Relaxed structures from a DFT study of S substituting for Co at the coincidence interface of B20 CoSi(001) with O-terminated α-quartz SiO2(0001)

They can include metastable forms and reference structures, such as a clean host or a free molecule. Learned potentials proposed many of the starting structures, and made any amorphous part.

A periodic cell (Co80O84SSi116, net moment 20.7 μB), relaxed in r2SCAN with the first 53 atoms held:
281
Lattice="8.7644 0 0 -4.3822 17.5288 0 0.4487 0.4788 22.386" pbc="T T T"
Si 4.961 2.106 0.055
Si 5.24 7.024 0.192
Co 1.742 8.999 0.379
Si 0.798 11.449 0.407
Si 0.875 2.585 0.453
Si -3.545 15.672 0.505
Si 0.904 15.664 0.513
Co 1.72 0.313 0.612
Co 6.08 4.742 0.554
Co 1.71 4.808 0.555
Si 0.775 6.864 0.585
Co 6.117 9.206 0.722
Co 1.696 13.531 0.729
Co 6.09 0.322 0.773
Co -2.66 13.545 0.801
Si -0.496 4.602 1.247
Si 8.269 0.207 1.279
Si -0.508 8.976 1.32
Si 3.877 13.313 1.329
Si 3.868 0.141 1.441
Co 3.057 2.437 1.383
Si 3.843 4.599 1.356
Co -1.408 6.84 1.446
Co 3.075 6.915 1.446
Si 3.875 9.056 1.356
Co -1.292 11.284 1.366
Si -0.504 13.457 1.439
Co 7.423 2.461 1.516
Co 2.893 11.208 1.535
Co -1.381 15.606 1.588
Co 3.031 15.618 1.562
Si 5.923 9.866 20.24
Si 1.779 1.91 20.289
Si 1.935 6.838 20.293
Si 1.665 12.05 20.29
Si -2.712 14.77 20.303
Si 1.408 17.558 20.334
Si 5.902 5.007 20.362
O 5.599 11.293 20.96
O 2.257 5.487 21.055
O 2.32 0.68 21.152
O 5.605 1.396 21.216
O 0.958 2.953 21.24
O -2.026 13.551 21.185
O 5.63 6.295 21.336
O 5.339 15.816 21.296
O 1.158 16.252 21.252
O 1.503 8 21.426
O 6.083 8.739 21.401
O 1.635 10.843 21.438
O 1.351 13.187 21.415
O 6.093 3.86 21.544
Si -2.283 12.115 22.076
Co 0.808 1.558 2.699
Si 1.695 3.794 2.689
Si 6.031 3.768 2.691
Co 0.8 5.927 2.731
Co 5.162 5.911 2.707
Si 6.016 8.142 2.739
Si 1.682 8.169 2.704
Co 0.766 10.272 2.666
Co 5.177 1.573 2.761
Co 5.168 10.329 2.791
Si -2.745 12.506 2.768
Si 1.654 12.556 2.79
Co 5.144 14.701 2.796
Si -2.724 16.948 2.787
Si 1.677 16.93 2.809
Co 0.783 14.708 2.851
Si -1.35 5.943 3.534
Si -1.375 10.342 3.53
Si 3.022 1.589 3.566
Si 7.431 1.595 3.58
Co -0.419 3.72 3.622
Co 3.921 3.699 3.628
Si 3.035 5.967 3.55
Co -0.45 8.101 3.627
Co 3.92 8.1 3.64
Si 3.025 10.334 3.583
Si -1.365 14.727 3.639
Si 3.029 14.727 3.619
Co -0.444 12.459 3.669
Co 3.894 12.472 3.704
Co -0.455 16.886 3.712
Co 3.931 16.88 3.703
Co 6.109 0.273 4.928
Co 1.719 4.635 4.875
Co 6.101 4.625 4.865
Si 0.84 6.767 4.942
Si 5.218 6.756 4.933
Co 1.705 9.039 4.888
Co 6.08 9.005 4.891
Co -2.673 13.398 4.928
Co 1.702 0.294 4.958
Si 0.849 2.417 4.99
Si 5.214 2.397 4.986
Si 0.826 11.145 4.985
Si 5.229 11.156 4.986
Co 1.724 13.409 4.965
Si -3.548 15.547 5.006
Si 0.826 15.564 5.048
Si 3.845 4.579 5.748
Si 8.234 0.236 5.828
Co 7.379 2.458 5.82
Si -0.528 4.589 5.77
Co -1.408 6.82 5.773
Co 2.969 6.819 5.814
Si 3.836 8.942 5.785
Si -0.556 8.975 5.757
Co -1.399 11.193 5.824
Si -0.52 13.339 5.803
Si 3.855 13.344 5.825
Co -1.405 15.614 5.849
Si 3.808 0.21 5.871
Co 2.964 2.434 5.864
Co 2.93 11.226 5.869
Co 2.936 15.614 5.86
Co 5.111 1.502 7.118
Co 0.803 5.903 7.083
Co 5.145 5.906 7.051
Si 6.018 8.127 7.11
Co 0.807 10.228 7.089
Co 5.117 10.27 7.1
Co 5.129 14.671 7.131
Co 0.789 1.566 7.191
Si 6.054 3.722 7.159
Si 1.692 3.794 7.233
Si 1.672 8.113 7.163
Si -2.736 12.496 7.178
Co 0.827 14.661 7.186
Si -2.768 16.882 7.199
Si 1.589 16.926 7.327
Si 1.651 12.458 7.432
Si -1.401 14.601 7.808
Si 7.289 1.501 7.919
Co 3.907 3.738 7.921
Si 7.445 5.983 7.922
Co -0.481 8.092 7.936
Co -0.436 3.782 8.048
Si 2.926 5.875 7.98
Si 2.983 10.272 7.974
Si -1.277 10.385 8.015
Co 3.926 12.444 8.006
Co -0.555 12.531 7.997
Si 3.007 14.674 7.96
Co 3.809 16.902 7.962
Co 3.858 8.046 8.07
Si 3.103 1.585 8.225
Co -0.543 16.744 8.28
Co 6.087 4.745 9.141
Co 6.115 9.046 9.173
Co -2.842 17.701 9.242
Si 5.291 6.831 9.326
Co -2.714 13.37 9.338
Si 0.791 6.744 9.369
Co 1.735 8.916 9.4
Si 0.456 2.184 9.511
Co 0.676 11.13 9.511
Si 5.229 11.102 9.471
Co 1.804 15.979 9.48
Co 2.011 13.416 9.589
Co 5.604 0.678 9.725
Co 7.066 2.652 9.831
Co -0.241 14.493 9.773
Co 4.22 15.239 9.806
Si -2.328 15.62 9.775
Si 4.014 4.794 9.878
Si -0.518 9.09 10.002
Co 2.96 11.097 10.007
Co -1.361 6.971 10.131
Co 3.916 2.573 10.194
Si -0.744 4.714 10.222
Co 2.856 6.643 10.166
Si 3.987 9.028 10.174
Si 3.556 17.681 10.249
Si -1.018 12.348 10.398
Si 4.093 12.988 10.545
Si -0.894 17.744 10.507
S 1.897 2.929 10.958
Si 1.651 14.777 11.344
Si 1.918 5.056 11.479
Si 1.618 10.025 11.453
Si 5.897 2.214 11.561
O 4.067 8.108 11.61
O 0.192 4.958 11.864
O 3.953 17.629 11.877
O 7.123 6.815 12.024
O -1.287 12.083 12.011
O 0.173 14.936 12.088
O -1.109 17.177 12.075
O 4.574 3.007 12.189
O 4.336 12.852 12.175
O 0.183 9.954 12.295
O 2.62 14.783 12.656
O 2.557 9.794 12.797
O 6.64 1.805 12.944
O 2.691 4.81 12.909
Si -0.662 6.007 12.946
Si 3.672 8.669 13.104
Si -0.526 11.168 13.112
Si -0.432 16.093 13.08
Si 7.995 0.94 13.215
Si 3.702 13.783 13.327
Si 3.743 3.683 13.434
O 0.531 6.843 13.643
O 0.413 1.943 13.67
O 4.941 9.33 13.811
O 0.558 12.091 13.873
O 0.707 16.856 13.922
O 7.405 5.028 14.027
O 3.055 7.51 14.042
O 4.848 14.7 13.95
O -1.414 15.333 14.103
O 2.959 2.511 14.207
O -1.488 10.461 14.168
O 4.807 4.445 14.336
O 3.244 17.484 14.437
O 3.021 12.861 14.456
Si 1.521 2.108 14.84
Si 1.661 7.109 14.769
Si 6.072 9.694 14.891
Si -2.649 14.702 14.929
Si 6.232 4.62 15.061
Si 1.65 12.266 15.054
Si 1.811 17.096 15.081
O -2.378 13.203 15.495
O 1.64 0.679 15.557
O 6.588 8.336 15.603
O 1.879 5.786 15.653
O 1.175 8.322 15.719
O 1.983 10.842 15.724
O 6.613 3.228 15.772
O 1.108 3.26 15.893
O 2.068 15.717 15.865
O 5.504 10.718 16.002
O 5.673 0.756 16.053
O 6.011 5.795 16.132
O 1.067 13.29 16.168
O -3.002 15.629 16.188
Si 1.468 9.616 16.632
Si 5.872 12.161 16.634
Si 1.429 4.629 16.688
Si 6.145 7.273 16.74
Si -3.009 17.141 16.733
Si 6 2.151 16.817
Si 1.456 14.672 16.925
O 4.714 7.724 17.337
O 4.5 12.669 17.318
O 0.06 5.055 17.439
O 0.089 10.051 17.351
O 4.654 2.754 17.472
O 0.126 15.324 17.549
O 4.321 17.352 17.453
O 2.655 4.455 17.72
O 2.607 9.294 17.724
O -1.707 11.981 17.732
O -1.747 17.276 17.722
O 7.125 1.908 17.946
O 7.271 7.189 17.897
O 2.582 14.367 18.048
Si 3.802 8.48 18.43
Si -0.645 10.985 18.438
Si 3.763 3.601 18.53
Si -0.68 16.361 18.501
Si 8.141 0.831 18.598
Si -0.55 6.047 18.563
Si 3.764 13.389 18.557
O 0.685 1.564 19.146
O 0.353 17.433 19.125
O 4.722 9.54 19.236
O 0.46 11.862 19.235
O 4.747 4.63 19.327
O 0.665 6.791 19.287
O 4.9 14.206 19.339
O 3.202 7.412 19.462
O -1.434 10.016 19.468
O 3.057 12.272 19.514
O -1.48 15.425 19.531
O 3.046 2.625 19.566
O 7.305 5.192 19.6
O 2.917 17.561 19.727

A slab (Co80O84SSi116, net moment 19 μB), relaxed in r2SCAN with the first 53 atoms held:
281
Lattice="8.7644 0 0 -4.3822 17.5288 0 0 0 35.24" pbc="T T F"
Si 1.779 1.91 15.223
Si 1.935 6.838 15.227
Si 5.923 9.866 15.174
Si 1.665 12.05 15.224
Si -2.712 14.77 15.237
Si 5.79 0.029 15.268
Si 5.902 5.007 15.296
O 5.599 11.293 15.894
O 2.257 5.487 15.989
O 2.32 0.68 16.086
O -2.026 13.551 16.119
O 5.605 1.396 16.151
O 0.958 2.953 16.174
O -3.425 15.816 16.23
O 1.158 16.252 16.186
O 5.63 6.295 16.271
O 6.083 8.739 16.335
O 1.351 13.187 16.349
O 1.503 8 16.36
O 1.635 10.843 16.373
O 6.093 3.86 16.478
Si -2.283 12.115 17.011
Si 5.41 2.585 17.376
Si 5.689 7.503 17.513
Co 2.191 9.478 17.699
Si 1.246 11.928 17.727
Si 1.324 3.064 17.773
Si 1.353 16.142 17.834
Si -3.097 16.15 17.826
Co 2.169 0.791 17.932
Co 6.529 5.221 17.875
Co 2.159 5.287 17.875
Si 1.224 7.343 17.906
Co -2.199 9.685 18.043
Co 2.145 14.01 18.05
Co 6.538 0.801 18.093
Co -2.212 14.024 18.121
Si -0.047 0.686 18.599
Si -0.047 5.081 18.567
Si -0.059 9.455 18.641
Si 4.325 13.792 18.649
Co 3.506 2.916 18.703
Si 4.292 5.077 18.677
Si 4.324 9.534 18.676
Co -0.844 11.763 18.687
Si 4.316 0.619 18.761
Co 7.871 2.94 18.836
Co -0.959 7.318 18.767
Co 3.523 7.393 18.766
Si -0.055 13.936 18.759
Co 3.342 11.687 18.855
Co -0.933 16.084 18.909
Co 3.48 16.097 18.883
O 3.845 3.488 6.539
O -0.759 5.772 6.506
O 3.69 8.127 6.612
O -0.449 11.111 6.556
O -0.417 16.077 6.575
O 7.14 1.265 6.733
O 3.517 12.852 6.782
O 6.398 2.263 7.755
O 1.09 4.451 7.751
O 1.151 9.534 7.789
O 1.087 14.443 7.929
O 2.408 15.056 7.936
O 2.39 5.03 8.035
Si -0.181 5.534 7.994
Si 3.533 3.787 8.101
Si 3.533 8.8 8.072
O 2.458 10.098 8.081
Si -0.072 10.66 8.057
Si 3.469 13.758 8.114
Si -0.097 15.626 8.088
Si 7.652 1.363 8.269
O 4.857 14.47 8.532
O 0.303 2 8.614
O 4.869 9.469 8.674
O 0.433 6.815 8.756
O -1.311 9.953 8.806
O -1.331 14.921 8.849
O 2.896 2.537 8.916
O 4.761 4.422 8.933
O 7.418 4.909 8.926
O 0.471 11.818 9.039
O 0.452 16.811 9.041
O 3.006 7.643 9.075
O 7.366 0.18 9.315
O 2.988 12.825 9.346
Si 6.144 9.568 9.649
Si -2.712 14.602 9.605
Si 1.51 2.204 9.673
Si 6.117 4.53 9.796
Si 1.617 7.201 9.772
Si 1.661 12.228 10.036
Si 1.666 17.114 10.049
O 6.436 8.158 10.389
O -2.51 13.23 10.439
O 1.644 0.847 10.516
O 6.43 3.111 10.528
O 1.104 8.46 10.648
O 1.169 3.414 10.687
O -3.093 15.762 10.66
O 1.903 5.978 10.786
O 5.812 10.661 10.801
O 2.12 15.775 10.827
O 5.87 5.646 10.948
O 2.118 10.937 10.896
O 5.531 0.694 11.112
O 1.071 13.342 11.062
Si -2.837 12.094 11.52
Si -2.985 17.128 11.494
Si 1.472 4.679 11.626
Si 6.085 7.119 11.562
Si 1.506 9.652 11.634
Si 5.979 2.118 11.724
Si 1.544 14.669 11.845
O 4.73 7.601 12.308
O 4.55 12.434 12.308
O 0.1 4.946 12.447
O 0.127 10.053 12.369
O 4.406 17.285 12.362
O 4.729 2.751 12.513
O -1.696 17.082 12.466
O -1.66 12.01 12.646
O 0.27 15.274 12.616
O 7.235 1.898 12.724
O 2.689 4.417 12.651
O -1.488 7.056 12.672
O 2.616 9.19 12.706
O 2.717 14.292 12.896
Si 8.18 0.798 13.449
Si 3.838 8.404 13.372
Si -0.639 11.013 13.387
Si -0.651 16.326 13.415
Si 3.778 3.597 13.491
Si -0.539 6.012 13.469
Si 3.831 13.284 13.467
O 0.698 1.522 14.086
O 0.285 17.455 14.109
O 0.655 6.792 14.223
O 4.75 9.493 14.163
O 0.442 11.906 14.204
O 4.721 4.652 14.303
O 4.941 14.138 14.266
O -1.427 10.051 14.434
O 3.054 2.633 14.541
O 3.241 7.379 14.455
O 3.068 12.246 14.478
O -1.493 15.451 14.476
O 7.267 0.055 14.585
O 7.304 5.21 14.551
Co 1.258 2.042 20.014
Si 6.477 4.246 20.003
Si 2.149 4.273 20.011
Co 5.619 6.394 20.034
Si 2.136 8.65 20.023
Co 1.221 10.753 19.991
Co 5.626 2.05 20.082
Co 1.251 6.4 20.056
Si 6.476 8.628 20.067
Co 5.619 10.81 20.115
Si -2.287 12.993 20.102
Si 2.107 13.041 20.117
Co -3.168 15.175 20.134
Si -2.284 17.414 20.122
Si 2.135 17.412 20.127
Co 1.238 15.19 20.172
Si 3.474 2.07 20.88
Si 7.886 2.061 20.896
Co 4.377 4.193 20.947
Si -0.894 6.439 20.858
Si 3.494 6.449 20.873
Si -0.92 10.831 20.853
Si 3.484 10.825 20.912
Co 0.027 4.189 20.966
Co 0.008 8.583 20.955
Co 4.379 8.582 20.975
Co -0.001 12.952 20.999
Co 4.361 12.96 21.044
Si -0.913 15.205 20.98
Si 3.485 15.209 20.956
Co 4.373 17.342 21.04
Co 0.015 17.351 21.039
Co 2.18 5.116 22.204
Co 6.569 5.114 22.176
Co -2.217 9.498 22.221
Co 2.175 9.515 22.209
Co 2.166 0.753 22.261
Co 6.582 0.76 22.27
Si 1.319 2.878 22.289
Si 5.68 2.89 22.282
Si 1.306 7.248 22.264
Si 5.694 7.252 22.276
Si 1.286 11.632 22.288
Si 5.683 11.642 22.334
Co -2.243 13.887 22.282
Co 2.186 13.884 22.289
Si -3.093 16.023 22.378
Si 1.293 16.029 22.376
Si 4.291 0.709 23.143
Co 7.799 2.952 23.148
Si -0.071 5.09 23.08
Si 4.321 5.078 23.086
Co -0.943 7.319 23.126
Co 3.448 7.3 23.123
Si 4.328 9.445 23.123
Si -0.089 9.459 23.073
Si -0.066 0.689 23.17
Co 3.452 2.947 23.153
Co -0.95 11.69 23.15
Co 3.408 11.692 23.171
Si -0.106 13.831 23.152
Si 4.311 13.848 23.209
Co -0.953 16.073 23.219
Co 3.412 16.084 23.238
Co 1.237 2.03 24.446
Co 5.644 2.024 24.412
Co 1.251 6.383 24.4
Co 5.641 6.383 24.411
Si 2.147 8.603 24.432
Co 1.263 10.728 24.401
Si 2.133 4.245 24.483
Si 6.521 4.27 24.52
Si 6.509 8.615 24.522
Co 5.634 10.761 24.463
Co 1.249 15.097 24.477
Si -2.255 17.438 24.533
Si 2.096 12.934 24.55
Si -2.261 13.019 24.572
Co -3.145 15.177 24.574
Si 2.13 17.369 24.641
Si 3.498 2.103 25.326
Si 7.89 2.11 25.302
Co 4.394 4.23 25.335
Co -0.002 4.259 25.315
Si 3.53 6.438 25.305
Si -0.875 6.466 25.306
Co 4.383 8.537 25.344
Co -0.01 8.621 25.294
Si -0.853 10.792 25.259
Si 3.485 10.807 25.319
Co -0.015 17.455 25.339
Co 4.4 12.931 25.423
Co -0.092 12.973 25.356
Si -0.88 15.233 25.357
Si 3.474 15.224 25.464
Co 4.359 17.339 25.459
Co 2.207 9.451 26.524
Co 6.544 0.928 26.634
Co 2.183 5.154 26.575
Co 6.555 5.207 26.613
Si 1.313 7.32 26.589
Co 2.224 13.777 26.58
Co 2.168 0.807 26.668
Co -2.153 9.523 26.652
Si 1.289 2.974 26.838
Si 5.552 11.53 26.841
Co -2.125 13.898 26.828
Co 1.535 16.135 26.825
Si -2.959 16.183 26.787
Si 5.669 7.3 26.949
Si 5.649 3.026 26.989
Co 1.107 11.584 26.996
Co 7.848 3.042 27.387
Si 0.214 14.095 27.411
Co -0.765 16.189 27.437
Si 4.362 0.851 27.494
Si -0.044 0.978 27.454
Co 3.462 3.014 27.463
Si 4.319 5.159 27.523
Co -0.825 7.344 27.501
Co 3.4 7.293 27.496
Si 0.027 9.45 27.546
Si 4.347 9.378 27.536
Co 3.448 11.471 27.518
Si -1.016 11.916 27.529
Si -0.07 5.097 27.569
Si 4.092 13.534 27.668
S -3.381 14.943 28.615
Si 1.539 6.396 28.739
Si 2.04 10.213 28.76

A slab (Co81O84Si116, net moment 18.2 μB), relaxed in r2SCAN with the first 53 atoms held:
281
Lattice="8.7644 0 0 -4.3822 17.5288 0 0 0 35.24" pbc="T T F"
Si 1.779 1.91 15.223
Si 1.935 6.838 15.227
Si 5.923 9.866 15.174
Si 1.665 12.05 15.224
Si -2.712 14.77 15.237
Si 5.79 0.029 15.268
Si 5.902 5.007 15.296
O 5.599 11.293 15.894
O 2.257 5.487 15.989
O 2.32 0.68 16.086
O -2.026 13.551 16.119
O 5.605 1.396 16.151
O 0.958 2.953 16.174
O -3.425 15.816 16.23
O 1.158 16.252 16.186
O 5.63 6.295 16.271
O 6.083 8.739 16.335
O 1.351 13.187 16.349
O 1.503 8 16.36
O 1.635 10.843 16.373
O 6.093 3.86 16.478
Si -2.283 12.115 17.011
Si 5.41 2.585 17.376
Si 5.689 7.503 17.513
Co 2.191 9.478 17.699
Si 1.246 11.928 17.727
Si 1.324 3.064 17.773
Si 1.353 16.142 17.834
Si -3.097 16.15 17.826
Co 2.169 0.791 17.932
Co 6.529 5.221 17.875
Co 2.159 5.287 17.875
Si 1.224 7.343 17.906
Co -2.199 9.685 18.043
Co 2.145 14.01 18.05
Co 6.538 0.801 18.093
Co -2.212 14.024 18.121
Si -0.047 0.686 18.599
Si -0.047 5.081 18.567
Si -0.059 9.455 18.641
Si 4.325 13.792 18.649
Co 3.506 2.916 18.703
Si 4.292 5.077 18.677
Si 4.324 9.534 18.676
Co -0.844 11.763 18.687
Si 4.316 0.619 18.761
Co 7.871 2.94 18.836
Co -0.959 7.318 18.767
Co 3.523 7.393 18.766
Si -0.055 13.936 18.759
Co 3.342 11.687 18.855
Co -0.933 16.084 18.909
Co 3.48 16.097 18.883
O 3.841 3.486 6.536
O -0.763 5.76 6.5
O 3.684 8.123 6.612
O -0.457 11.11 6.559
O -0.426 16.077 6.578
O 7.136 1.266 6.729
O 3.52 12.855 6.784
O 6.389 2.259 7.751
O 1.085 4.445 7.754
O 1.142 9.531 7.79
O 1.079 14.439 7.924
O 2.399 15.054 7.936
O 2.385 5.024 8.034
Si -0.187 5.529 7.99
Si 3.528 3.779 8.099
Si 3.525 8.795 8.073
O 2.45 10.093 8.082
Si -0.08 10.656 8.06
Si 3.463 13.759 8.117
Si -0.106 15.621 8.089
Si 7.644 1.361 8.267
O 4.845 14.477 8.542
O 0.292 2.002 8.616
O 0.425 6.814 8.748
O 4.86 9.465 8.678
O -1.32 9.95 8.808
O -1.34 14.914 8.847
O 2.889 2.528 8.91
O 4.756 4.411 8.933
O 7.413 4.905 8.924
O 0.463 11.814 9.042
O 0.444 16.801 9.049
O 2.998 7.636 9.075
O 7.358 0.175 9.309
O 2.98 12.821 9.344
Si -2.716 14.592 9.609
Si 1.505 2.192 9.671
Si 6.137 9.56 9.651
Si 6.113 4.521 9.794
Si 1.606 7.196 9.768
Si 1.654 12.225 10.037
Si 1.662 17.107 10.049
O 6.43 8.145 10.383
O -2.516 13.208 10.424
O 1.638 0.824 10.497
O 6.429 3.103 10.524
O 1.097 8.457 10.644
O 1.175 3.395 10.697
O -3.085 15.739 10.683
O 1.885 5.968 10.78
O 5.806 10.645 10.812
O 2.123 15.771 10.826
O 5.865 5.635 10.949
O 2.114 10.934 10.896
O 5.531 0.687 11.114
O 1.067 13.34 11.063
Si -2.839 12.083 11.518
Si -2.984 17.119 11.495
Si 1.472 4.668 11.627
Si 6.087 7.108 11.559
Si 1.506 9.645 11.632
Si 5.979 2.111 11.723
Si 1.543 14.666 11.845
O 4.74 7.59 12.318
O 4.552 12.432 12.309
O 0.133 10.045 12.377
O 4.408 17.281 12.362
O 4.733 2.746 12.515
O 0.106 4.928 12.458
O -1.694 17.091 12.467
O 2.701 4.42 12.642
O -1.656 12.005 12.64
O 0.27 15.277 12.614
O 7.237 1.895 12.722
O -1.476 7.045 12.66
O 2.625 9.18 12.692
O 2.715 14.287 12.896
Si 8.181 0.795 13.449
Si 3.842 8.4 13.371
Si -0.636 11.01 13.387
Si -0.651 16.328 13.414
Si 3.781 3.596 13.489
Si -0.535 6.005 13.468
Si 3.831 13.282 13.468
O 0.698 1.52 14.087
O 0.284 17.456 14.11
O 0.657 6.79 14.22
O 4.75 9.493 14.162
O 0.441 11.907 14.204
O 4.722 4.651 14.302
O 4.94 14.137 14.268
O -1.427 10.051 14.435
O 3.05 2.635 14.537
O 3.242 7.381 14.458
O 3.068 12.243 14.478
O -1.495 15.451 14.473
O 7.267 0.053 14.585
O 7.304 5.212 14.552
Co 1.258 2.044 20.013
Si 6.476 4.245 20.005
Si 2.149 4.272 20.013
Co 5.619 6.393 20.036
Si 2.136 8.65 20.023
Co 1.221 10.753 19.989
Co 5.625 2.049 20.084
Co 1.252 6.4 20.056
Si 6.475 8.626 20.066
Co 5.618 10.809 20.112
Si -2.288 12.993 20.099
Si 2.108 13.041 20.116
Co -3.168 15.177 20.131
Si -2.284 17.416 20.121
Si 2.134 17.412 20.128
Co 1.239 15.19 20.173
Si -0.92 10.829 20.849
Si 3.474 2.07 20.881
Si 7.885 2.061 20.897
Co 4.376 4.192 20.949
Si -0.895 6.437 20.859
Si 3.493 6.448 20.875
Si 3.483 10.825 20.911
Co 0.027 4.189 20.968
Co 0.009 8.58 20.953
Co 4.379 8.581 20.975
Co 0.001 12.952 20.997
Co 4.358 12.96 21.042
Si -0.912 15.206 20.979
Si 3.485 15.21 20.956
Co 0.015 17.349 21.042
Co 4.372 17.343 21.038
Co 2.18 5.117 22.208
Co 6.568 5.112 22.179
Co -2.217 9.495 22.219
Co 2.174 9.517 22.209
Co 2.168 0.752 22.262
Co 6.58 0.759 22.273
Si 1.319 2.878 22.29
Si 5.677 2.888 22.287
Si 1.307 7.247 22.266
Si 5.693 7.251 22.278
Si 1.29 11.636 22.289
Si 5.68 11.639 22.323
Co -2.239 13.885 22.275
Co 2.187 13.885 22.288
Si -3.089 16.025 22.367
Si 1.294 16.027 22.381
Si -0.071 5.09 23.083
Si 4.32 5.077 23.09
Co -0.943 7.319 23.13
Co 3.448 7.3 23.127
Si 4.323 9.443 23.119
Si -0.084 9.457 23.069
Co -0.947 11.682 23.133
Si -0.067 0.692 23.164
Si 4.29 0.704 23.15
Co 3.451 2.945 23.16
Co 7.798 2.953 23.151
Co 3.403 11.7 23.176
Si -0.099 13.829 23.153
Si 4.309 13.848 23.199
Co -0.953 16.072 23.22
Co 3.414 16.086 23.243
Co 1.231 2.03 24.449
Co 5.639 2.015 24.419
Co 1.251 6.385 24.404
Co 5.639 6.383 24.416
Si 2.148 8.608 24.435
Co 1.267 10.735 24.401
Co 5.627 10.756 24.449
Si 2.131 4.245 24.487
Si 6.518 4.269 24.526
Si 6.506 8.613 24.524
Si -2.261 13.005 24.525
Co 1.252 15.095 24.485
Co -3.145 15.175 24.547
Si -2.258 17.432 24.533
Si 2.112 12.949 24.601
Si 2.121 17.36 24.652
Si -0.855 10.784 25.232
Si 3.499 2.1 25.331
Si 7.883 2.108 25.306
Co 4.392 4.228 25.342
Co -0.004 4.26 25.318
Si 3.531 6.442 25.311
Si -0.876 6.466 25.31
Co -0.01 8.622 25.293
Si 3.482 10.818 25.321
Co -0.085 12.955 25.346
Co 4.382 8.547 25.354
Co 4.401 12.945 25.405
Si -0.873 15.223 25.363
Co -0.035 17.428 25.357
Co 4.358 17.351 25.442
Si 3.485 15.221 25.47
Co 2.201 9.463 26.532
Co 6.536 0.915 26.645
Co 2.183 5.158 26.581
Co 6.552 5.21 26.619
Si 1.315 7.325 26.592
Co 2.162 0.815 26.654
Co -2.146 9.545 26.654
Co -2.151 13.817 26.731
Co 2.283 13.786 26.674
Si 1.281 2.974 26.843
Si 5.543 11.533 26.81
Co 1.499 16.133 26.834
Si -2.997 16.168 26.762
Si 5.643 3.021 26.994
Si 5.669 7.31 26.951
Co 1.133 11.613 27.002
Co 7.842 3.04 27.392
Si 0.189 14.087 27.415
Si 4.346 0.812 27.508
Si -0.053 0.97 27.46
Co 3.458 3.004 27.47
Si 4.317 5.159 27.529
Co 3.401 7.304 27.499
Co -0.824 7.354 27.503
Si 4.335 9.409 27.543
Si 0.039 9.459 27.547
Co 3.446 11.54 27.494
Si -1.019 11.882 27.485
Co -0.841 16.151 27.481
Si -0.075 5.098 27.573
Si 4.299 13.607 27.723
Co -2.902 15.011 28.589
Si 1.537 6.398 28.74
Si 2.068 10.256 28.765
